Relaxed point defects in Hf3Si2 (P4/mbm)

Each is one defect in a periodic cell, named by the atoms that it adds and removes. Nearby atoms may have rearranged, and its site needn't be the most stable one. Unless it was free, the lattice is the bulk crystal's, which may come from another functional.

As in place of one Si atom (AsHf36Si23), relaxed in r2SCAN:
60
Lattice="7.0014 7.0014 0 -7.0014 7.0014 0 0 0 10.9753" pbc="T T T"
Si 0.871 2.636 0.001
Hf -3.5 3.501 0.001
Si -0.863 4.369 0.001
Si -4.363 6.137 0.002
As 2.607 6.106 0.002
Hf -6.999 7.001 0.001
Hf -0.014 7.008 0.002
Si -2.633 7.867 0.001
Si 4.423 7.921 0.001
Si 0.871 9.634 0.002
Hf -3.492 10.486 0.002
Si -0.866 11.372 0.001
Hf -1.201 2.298 1.846
Hf -2.283 5.792 1.833
Hf 4.723 5.8 1.835
Hf -4.708 8.217 1.833
Hf 2.301 8.221 1.835
Hf -1.208 9.292 1.827
Hf 1.214 11.714 1.83
Hf 1.199 4.698 1.857
Si 0.872 2.633 3.668
Hf -3.498 3.505 3.665
Hf 3.504 3.504 3.656
Si -0.866 4.371 3.668
Si -4.363 6.137 3.66
Si 2.638 6.137 3.663
Hf -6.996 7.003 3.665
Hf 0.005 7.003 3.656
Si -2.629 7.871 3.659
Si 4.373 7.871 3.663
Si 0.87 9.637 3.658
Si -0.863 11.371 3.659
Hf -1.208 2.291 5.489
Hf 1.217 4.715 5.489
Hf -2.287 5.796 5.489
Hf 4.72 5.791 5.489
Hf -4.704 8.213 5.489
Hf 2.291 8.219 5.489
Hf -1.208 9.292 5.489
Hf 1.214 11.715 5.489
Si 0.873 2.633 7.31
Hf -3.498 3.505 7.313
Hf 3.505 3.504 7.322
Si -0.866 4.371 7.31
Si -4.363 6.137 7.319
Si 2.638 6.137 7.315
Hf -6.996 7.003 7.313
Hf 0.005 7.003 7.322
Si -2.629 7.871 7.319
Si 4.372 7.871 7.315
Si 0.87 9.637 7.32
Si -0.863 11.371 7.32
Hf -1.201 2.298 9.132
Hf 1.199 4.698 9.122
Hf -2.283 5.792 9.145
Hf 4.723 5.8 9.143
Hf -4.708 8.217 9.145
Hf 2.301 8.221 9.143
Hf 1.214 11.714 9.149
Hf -1.208 9.292 9.151
